Relaxed structures: Fm-3m ZrB12(111) on R-3m TlSbTe2(01-12)

3 cells of ZrB12(111) on 2 of TlSbTe2(01-12), with [11-2] along [2-1-10]; the film is strained by +4.2% and −1.7% in the plane and −0.1% along its normal. The learned potential PET-MAD placed the film on the substrate, for up to three pairs of terminations. DFT then relaxed up to 6 Å on each side of the interface, with the rest of the substrate held and the rest of the film rigid, and the same atoms of each slab alone.

The interface (108 B, 14 Sb, 28 Te, 14 Tl and 9 Zr atoms), relaxed in r2SCAN+rVV10:
173
Lattice="-8.8971 0 0 -4.4486 -8.1693 0 0 0 51.84" pbc="T T F"
Te -8.894 -2.037 6.73
Te -4.446 -2.037 6.73
Tl -8.898 -7.341 8.34
Tl -4.45 -7.341 8.34
Sb -6.66 -2.974 8.438
Sb -2.211 -2.974 8.438
Te -6.674 -0.75 10.275
Te -2.226 -0.75 10.275
Te -8.894 -4.432 10.361
Te -4.445 -4.432 10.361
Tl -11.116 -6.035 12.151
Tl -6.668 -6.035 12.151
Sb -8.896 -2.119 12.155
Sb -4.447 -2.119 12.155
Te -6.673 -3.197 13.928
Te -2.224 -3.197 13.928
Te -8.897 -7.704 14.069
Te -4.449 -7.704 14.069
Tl -8.897 -4.845 15.827
Tl -4.449 -4.845 15.827
Sb -6.673 -0.76 15.827
Sb -2.224 -0.76 15.827
Te -8.897 -1.985 17.586
Te -4.449 -1.985 17.586
Te -11.121 -6.493 17.726
Te -6.673 -6.493 17.726
Sb -8.897 -7.718 19.484
Sb -4.449 -7.718 19.484
Tl -6.673 -3.634 19.484
Tl -2.224 -3.634 19.484
Te -6.673 -0.774 21.243
Te -2.224 -0.774 21.243
Te -8.897 -5.282 21.383
Te -4.449 -5.282 21.383
Sb -11.121 -6.507 23.142
Sb -6.673 -6.507 23.142
Tl -8.897 -2.422 23.142
Tl -4.449 -2.422 23.142
Te -8.897 -7.732 24.9
Te -4.449 -7.732 24.9
Te -6.673 -4.071 25.04
Te -2.224 -4.071 25.04
Tl -2.224 -1.133 26.707
Sb -4.314 -5.384 26.849
Sb -8.919 -5.295 26.761
Tl -6.647 -1.209 26.853
Te -11.092 -6.523 28.506
Te -9.008 -2.856 28.605
Te -4.378 -2.887 28.611
Te -6.679 -6.526 28.674
Sb -6.715 -3.924 29.869
Tl -8.151 -0.283 30.748
Tl -4.86 -0.635 30.93
Te -8.957 -5.597 31.932
Te -4.446 -5.37 31.95
Sb -2.031 -1.391 31.931
B -6.315 -7.857 33.536
B -7.608 -6.563 33.523
B -5.938 -6.053 33.548
B -3.161 -4.344 33.537
B -1.849 -3.088 33.542
B -10.398 -4.882 33.561
B -6.162 -2.212 33.785
B -7.546 -1.372 33.758
B -6.125 -0.584 33.767
Zr -12.62 -6.85 34.508
Zr -8.167 -4.112 34.492
Zr -3.705 -1.412 34.519
B -10.044 -7.677 34.941
B -8.531 -6.754 34.92
B -10.075 -5.843 34.945
B -5.623 -5.111 34.948
B -4.091 -4.174 34.927
B -5.613 -3.283 34.946
B -8.688 -1.373 34.94
B -1.305 -2.305 34.955
B -1.314 -0.466 34.953
B -11.129 -7.749 36.414
B -8.147 -7.746 36.373
B -5.199 -7.739 36.41
B -5.181 -5.995 36.432
B -11.127 -5.937 36.394
B -8.116 -5.896 36.417
B -3.673 -5.065 36.408
B -9.629 -4.965 36.431
B -6.675 -5.019 36.398
B -9.643 -3.224 36.405
B -6.688 -3.208 36.412
B -3.691 -3.218 36.391
B -8.129 -2.303 36.398
B -5.198 -2.276 36.432
B -2.266 -2.305 36.445
B -8.121 -0.485 36.414
B -5.193 -0.519 36.421
B -2.275 -0.486 36.434
B -9.138 -7.745 37.852
B -10.653 -6.824 37.863
B -9.13 -5.917 37.865
B -4.69 -5.039 37.859
B -6.208 -4.125 37.863
B -4.684 -3.213 37.862
B -9.146 -2.306 37.855
B -1.768 -1.388 37.875
B -9.142 -0.481 37.865
Zr -6.701 -6.838 38.54
Zr -2.252 -4.115 38.54
Zr -6.701 -1.392 38.54
B -4.231 -7.757 39.221
B -11.615 -6.834 39.222
B -4.236 -5.921 39.22
B -8.679 -5.034 39.221
B -7.167 -4.111 39.222
B -8.684 -3.198 39.22
B -4.231 -2.31 39.221
B -2.718 -1.388 39.222
B -4.236 -0.475 39.22
B -5.242 -7.751 40.672
B -11.116 -7.748 40.666
B -8.181 -7.708 40.669
B -8.178 -5.97 40.669
B -11.115 -5.921 40.666
B -5.247 -5.925 40.669
B -9.69 -5.028 40.672
B -6.668 -5.025 40.666
B -3.733 -4.985 40.669
B -9.695 -3.202 40.669
B -6.667 -3.198 40.666
B -3.729 -3.246 40.669
B -8.181 -2.262 40.669
B -5.242 -2.305 40.672
B -2.219 -2.302 40.666
B -8.178 -0.523 40.669
B -5.247 -0.479 40.669
B -2.218 -0.475 40.666
B -12.143 -7.74 42.128
B -4.773 -6.836 42.114
B -3.251 -5.926 42.127
B -7.694 -5.016 42.128
B -9.222 -4.113 42.114
B -7.7 -3.203 42.127
B -3.246 -2.293 42.128
B -4.773 -1.389 42.114
B -3.251 -0.48 42.127
Zr -9.633 -6.835 42.618
Zr -5.185 -4.112 42.618
Zr -9.633 -1.389 42.618
B -5.777 -6.837 43.457
B -10.226 -4.114 43.457
B -5.777 -1.391 43.457
B -7.243 -7.788 43.555
B -7.232 -5.878 43.554
B -2.795 -5.065 43.555
B -2.784 -3.155 43.554
B -7.243 -2.342 43.555
B -7.232 -0.432 43.554
B -5.741 -7.929 44.77
B -5.739 -5.742 44.771
B -10.189 -5.206 44.77
B -10.188 -3.019 44.771
B -5.741 -2.483 44.77
B -5.74 -0.296 44.771
B -8.631 -7.693 44.887
B -8.628 -5.98 44.889
B -4.182 -4.97 44.887
B -4.179 -3.257 44.889
B -8.631 -2.247 44.887
B -8.628 -0.533 44.889
B -11.685 -7.712 45.151
B -11.688 -5.961 45.151
B -7.237 -4.988 45.151
B -7.24 -3.238 45.151
B -2.788 -2.265 45.151
B -2.791 -0.515 45.151

The strained slab of Fm-3m ZrB12(111) alone (108 B and 9 Zr atoms), relaxed in r2SCAN+rVV10:
117
Lattice="-8.8971 0 0 -4.4486 -8.1693 0 0 0 25.6" pbc="T T F"
B -6.126 -7.647 7.083
B -7.516 -6.835 7.109
B -6.108 -6.049 7.091
B -10.575 -4.924 7.083
B -3.067 -4.112 7.109
B -10.556 -3.325 7.091
B -6.126 -2.201 7.083
B -7.516 -1.389 7.109
B -6.108 -0.603 7.091
Zr -3.754 -6.864 7.851
Zr -8.202 -4.141 7.851
Zr -3.754 -1.418 7.851
B -10.103 -7.737 8.316
B -8.616 -6.834 8.307
B -10.115 -5.959 8.311
B -5.654 -5.014 8.316
B -4.167 -4.111 8.307
B -5.667 -3.236 8.311
B -10.103 -2.291 8.316
B -8.616 -1.388 8.307
B -1.218 -0.512 8.311
B -8.142 -7.778 9.749
B -3.693 -5.055 9.749
B -8.142 -2.332 9.749
B -11.146 -7.763 9.779
B -5.2 -7.733 9.78
B -5.196 -5.982 9.778
B -11.153 -5.947 9.766
B -8.134 -5.936 9.771
B -9.649 -5.01 9.78
B -6.697 -5.04 9.779
B -9.645 -3.259 9.778
B -6.704 -3.224 9.766
B -3.686 -3.213 9.771
B -5.2 -2.286 9.78
B -2.249 -2.317 9.779
B -8.134 -0.49 9.771
B -5.196 -0.536 9.778
B -2.256 -0.501 9.766
B -9.149 -7.768 11.216
B -10.67 -6.849 11.227
B -9.146 -5.941 11.225
B -4.701 -5.045 11.216
B -6.221 -4.126 11.227
B -4.697 -3.218 11.225
B -9.149 -2.322 11.216
B -1.773 -1.403 11.227
B -9.146 -0.495 11.225
Zr -6.711 -6.85 11.9
Zr -2.263 -4.127 11.9
Zr -6.711 -1.404 11.9
B -4.241 -7.769 12.582
B -11.625 -6.846 12.582
B -4.246 -5.933 12.581
B -8.689 -5.045 12.582
B -7.177 -4.123 12.582
B -8.694 -3.209 12.581
B -4.241 -2.322 12.582
B -2.728 -1.4 12.582
B -4.246 -0.486 12.581
B -11.127 -7.76 14.026
B -5.252 -7.763 14.032
B -8.192 -7.72 14.03
B -8.188 -5.981 14.029
B -11.125 -5.933 14.027
B -5.257 -5.937 14.029
B -9.7 -5.04 14.032
B -6.678 -5.037 14.026
B -3.743 -4.997 14.03
B -3.739 -3.258 14.029
B -9.705 -3.214 14.029
B -6.677 -3.21 14.027
B -8.192 -2.273 14.03
B -5.252 -2.317 14.032
B -2.229 -2.314 14.026
B -8.188 -0.535 14.029
B -5.257 -0.491 14.029
B -2.228 -0.487 14.027
B -12.153 -7.752 15.488
B -4.783 -6.848 15.474
B -3.261 -5.938 15.488
B -7.705 -5.028 15.488
B -9.232 -4.125 15.474
B -7.71 -3.215 15.488
B -3.256 -2.305 15.488
B -4.783 -1.401 15.474
B -3.261 -0.492 15.488
Zr -9.643 -6.847 15.978
Zr -5.195 -4.124 15.978
Zr -9.643 -1.401 15.978
B -5.787 -6.849 16.817
B -10.236 -4.126 16.817
B -5.787 -1.403 16.817
B -7.253 -7.8 16.915
B -7.242 -5.89 16.914
B -2.805 -5.077 16.915
B -2.794 -3.167 16.914
B -7.253 -2.354 16.915
B -7.242 -0.444 16.914
B -5.751 -7.941 18.131
B -5.75 -5.754 18.131
B -10.199 -5.218 18.131
B -10.198 -3.031 18.131
B -5.751 -2.494 18.131
B -5.75 -0.308 18.131
B -8.641 -7.705 18.247
B -8.638 -5.992 18.249
B -4.193 -4.982 18.247
B -4.189 -3.268 18.249
B -8.641 -2.259 18.247
B -8.638 -0.545 18.249
B -11.696 -7.723 18.511
B -11.698 -5.973 18.511
B -7.247 -5 18.511
B -7.25 -3.25 18.511
B -2.798 -2.277 18.511
B -2.801 -0.527 18.511

The interface (108 B, 14 Sb, 28 Te, 14 Tl and 9 Zr atoms), relaxed in r2SCAN+rVV10:
173
Lattice="-8.8971 0 0 -4.4486 -8.1693 0 0 0 51.84" pbc="T T F"
Te -8.894 -2.037 6.789
Te -4.446 -2.037 6.789
Tl -8.898 -7.341 8.399
Tl -4.45 -7.341 8.399
Sb -6.66 -2.974 8.498
Sb -2.211 -2.974 8.498
Te -6.674 -0.75 10.334
Te -2.226 -0.75 10.334
Te -8.894 -4.432 10.42
Te -4.445 -4.432 10.42
Tl -11.116 -6.035 12.21
Tl -6.668 -6.035 12.21
Sb -8.896 -2.119 12.215
Sb -4.447 -2.119 12.215
Te -6.673 -3.197 13.988
Te -2.224 -3.197 13.988
Te -8.897 -7.704 14.128
Te -4.449 -7.704 14.128
Tl -8.897 -4.845 15.886
Tl -4.449 -4.845 15.886
Sb -6.673 -0.76 15.886
Sb -2.224 -0.76 15.886
Te -8.897 -1.985 17.645
Te -4.449 -1.985 17.645
Te -11.121 -6.493 17.785
Te -6.673 -6.493 17.785
Sb -8.897 -7.718 19.544
Sb -4.449 -7.718 19.544
Tl -6.673 -3.634 19.544
Tl -2.224 -3.634 19.544
Te -6.673 -0.774 21.302
Te -2.224 -0.774 21.302
Te -8.897 -5.282 21.442
Te -4.449 -5.282 21.442
Sb -11.121 -6.507 23.201
Sb -6.673 -6.507 23.201
Tl -8.897 -2.422 23.201
Tl -4.449 -2.422 23.201
Te -8.897 -7.732 24.959
Te -4.449 -7.732 24.959
Te -6.673 -4.071 25.099
Te -2.224 -4.071 25.099
Tl -6.597 -1.202 26.732
Sb -8.833 -5.283 26.802
Sb -4.616 -5.361 26.979
Tl -2.301 -1.113 26.973
Te -11.119 -6.533 28.507
Te -8.907 -2.784 28.53
Te -6.676 -6.513 28.719
Te -4.505 -2.893 28.875
Sb -11.033 -4.013 29.938
Tl -8.169 -0.115 31.01
Tl -2.21 -1.391 31.713
Te -5.103 -5.104 31.899
Sb -7.449 -3.421 31.859
Te -9.655 -7.079 31.981
B -6.193 -6.28 33.642
B -10.667 -5.317 33.633
B -10.651 -3.554 33.628
B -6.175 -2.503 33.63
B -6.147 -8 33.718
B -6.226 -0.776 33.654
B -4.737 -3.492 33.855
B -9.242 -2.573 33.884
B -9.193 -0.847 33.911
B -12.162 -8.162 34.023
B -9.171 -8.06 33.972
B -9.174 -6.217 34.003
B -7.681 -5.407 34.018
B -7.779 -3.484 34.045
B -3.231 -2.715 33.97
B -12.117 -6.109 34.119
B -4.725 -5.313 34.095
B -3.206 -0.685 34.068
B -10.528 -8.091 35.22
B -10.572 -6.184 35.215
B -6.128 -5.421 35.22
B -6.058 -3.481 35.178
B -1.648 -2.694 35.207
B -1.674 -0.742 35.22
B -11.986 -7.189 35.413
B -7.499 -4.42 35.407
B -3.068 -1.744 35.389
Zr -7.971 -1.805 35.97
Zr -8.05 -7.262 36.098
Zr -3.558 -4.255 36.062
B -10.062 -5.344 36.644
B -10.065 -3.531 36.648
B -5.603 -2.633 36.627
B -5.613 -0.814 36.637
B -5.63 -8.082 36.657
B -4.114 -7.173 36.7
B -5.631 -6.27 36.653
B -8.542 -4.424 36.693
B -4.095 -1.716 36.69
B -12.505 -8.076 38.11
B -6.63 -8.079 38.116
B -9.569 -8.035 38.113
B -9.566 -6.297 38.113
B -6.635 -6.253 38.113
B -3.606 -6.249 38.11
B -11.078 -5.356 38.116
B -8.056 -5.353 38.11
B -5.121 -5.312 38.113
B -5.117 -3.574 38.113
B -8.055 -3.526 38.11
B -2.186 -3.53 38.113
B -9.569 -2.589 38.113
B -6.63 -2.632 38.116
B -3.607 -2.63 38.11
B -0.668 -0.851 38.113
B -6.635 -0.806 38.113
B -3.606 -0.803 38.11
B -4.617 -8.083 39.559
B -6.131 -7.161 39.56
B -4.615 -6.247 39.559
B -9.066 -5.36 39.559
B -10.58 -4.438 39.56
B -9.063 -3.524 39.559
B -4.617 -2.637 39.559
B -6.131 -1.715 39.56
B -4.615 -0.801 39.559
Zr -11.055 -7.166 40.247
Zr -6.606 -4.443 40.247
Zr -2.158 -1.72 40.247
B -8.605 -8.079 40.922
B -7.089 -7.163 40.916
B -8.607 -6.251 40.921
B -4.156 -5.356 40.922
B -2.641 -4.44 40.916
B -4.158 -3.528 40.921
B -8.605 -2.633 40.922
B -7.089 -1.716 40.916
B -8.607 -0.805 40.921
B -9.621 -8.083 42.373
B -6.606 -8.073 42.365
B -12.561 -8.037 42.365
B -6.604 -6.256 42.366
B -3.664 -6.291 42.365
B -9.622 -6.245 42.372
B -11.055 -5.35 42.365
B -5.172 -5.36 42.373
B -8.112 -5.314 42.365
B -8.113 -3.568 42.365
B -5.173 -3.522 42.372
B -2.156 -3.533 42.366
B -9.621 -2.637 42.373
B -6.606 -2.627 42.365
B -3.664 -2.591 42.365
B -6.604 -0.81 42.366
B -3.664 -0.845 42.365
B -0.725 -0.799 42.372
B -7.636 -8.049 43.827
B -9.13 -7.162 43.83
B -7.637 -6.275 43.828
B -3.188 -5.325 43.827
B -4.682 -4.439 43.83
B -3.189 -3.552 43.828
B -7.636 -2.602 43.827
B -9.13 -1.716 43.83
B -7.637 -0.829 43.828
Zr -5.123 -7.157 44.259
Zr -9.572 -4.434 44.259
Zr -5.123 -1.711 44.259
B -10.228 -7.166 45.044
B -11.612 -6.361 45.044
B -5.78 -4.443 45.044
B -7.163 -3.638 45.044
B -1.331 -1.72 45.044
B -2.715 -0.914 45.044
B -11.614 -7.968 45.05
B -7.166 -5.244 45.05
B -2.717 -2.521 45.05

The strained slab of Fm-3m ZrB12(111) alone (108 B and 9 Zr atoms), relaxed in r2SCAN+rVV10:
117
Lattice="-8.8971 0 0 -4.4486 -8.1693 0 0 0 25.6" pbc="T T F"
B -6.214 -8.006 7.135
B -10.662 -5.283 7.136
B -6.214 -2.56 7.136
B -6.128 -6.291 7.159
B -10.577 -3.568 7.158
B -6.128 -0.845 7.159
B -9.208 -7.961 7.397
B -9.131 -6.273 7.384
B -12.102 -6.127 7.422
B -4.76 -5.238 7.398
B -4.682 -3.55 7.384
B -7.654 -3.405 7.421
B -9.208 -2.515 7.397
B -9.131 -0.827 7.384
B -3.205 -0.681 7.422
B -12.105 -8.157 7.472
B -7.655 -5.434 7.472
B -3.207 -2.711 7.472
B -10.576 -8.095 8.683
B -10.501 -6.21 8.682
B -6.127 -5.372 8.683
B -6.053 -3.487 8.682
B -1.679 -2.649 8.683
B -1.604 -0.764 8.682
B -11.998 -7.106 8.828
B -7.55 -4.383 8.828
B -3.101 -1.66 8.828
Zr -7.973 -7.117 9.472
Zr -3.524 -4.394 9.472
Zr -7.973 -1.671 9.472
B -5.594 -8.062 10.11
B -4.097 -7.119 10.149
B -5.634 -6.249 10.11
B -10.042 -5.339 10.11
B -8.545 -4.396 10.149
B -10.083 -3.526 10.11
B -5.594 -2.616 10.11
B -4.097 -1.673 10.149
B -5.634 -0.802 10.11
B -12.502 -8.055 11.57
B -6.627 -8.058 11.576
B -9.567 -8.014 11.573
B -9.563 -6.276 11.572
B -6.632 -6.232 11.573
B -3.604 -6.228 11.57
B -11.076 -5.335 11.576
B -8.054 -5.332 11.57
B -5.118 -5.291 11.573
B -5.115 -3.553 11.572
B -8.052 -3.505 11.57
B -2.184 -3.509 11.573
B -9.567 -2.568 11.573
B -6.627 -2.612 11.576
B -3.605 -2.609 11.57
B -6.632 -0.786 11.573
B -3.604 -0.782 11.57
B -0.666 -0.83 11.572
B -4.615 -8.062 13.018
B -6.129 -7.141 13.02
B -4.612 -6.227 13.019
B -9.064 -5.339 13.018
B -10.577 -4.418 13.02
B -9.061 -3.504 13.019
B -4.615 -2.616 13.018
B -6.129 -1.694 13.02
B -4.612 -0.78 13.019
Zr -11.052 -7.145 13.707
Zr -6.604 -4.422 13.707
Zr -2.155 -1.699 13.707
B -8.602 -8.058 14.381
B -7.087 -7.142 14.376
B -8.604 -6.23 14.38
B -4.154 -5.335 14.381
B -2.638 -4.419 14.376
B -4.156 -3.507 14.38
B -8.602 -2.612 14.381
B -7.087 -1.696 14.376
B -8.604 -0.784 14.38
B -9.618 -8.062 15.833
B -6.604 -8.052 15.825
B -12.558 -8.017 15.825
B -3.661 -6.27 15.825
B -9.619 -6.224 15.832
B -6.602 -6.235 15.826
B -11.052 -5.329 15.825
B -8.11 -5.293 15.825
B -5.17 -5.339 15.833
B -8.11 -3.547 15.825
B -5.171 -3.501 15.832
B -2.153 -3.512 15.826
B -9.618 -2.616 15.833
B -6.604 -2.606 15.825
B -3.661 -2.57 15.825
B -6.602 -0.789 15.826
B -3.661 -0.824 15.825
B -0.722 -0.778 15.832
B -7.634 -8.028 17.287
B -9.128 -7.142 17.29
B -7.635 -6.254 17.288
B -3.185 -5.305 17.287
B -4.679 -4.419 17.29
B -3.186 -3.531 17.288
B -7.634 -2.582 17.287
B -9.128 -1.696 17.29
B -7.635 -0.808 17.288
Zr -5.121 -7.136 17.719
Zr -9.569 -4.413 17.719
Zr -5.121 -1.69 17.719
B -11.612 -7.947 18.51
B -10.226 -7.146 18.504
B -11.609 -6.34 18.504
B -7.163 -5.224 18.51
B -5.777 -4.423 18.504
B -7.161 -3.617 18.504
B -2.715 -2.501 18.51
B -1.328 -1.699 18.504
B -2.712 -0.894 18.504
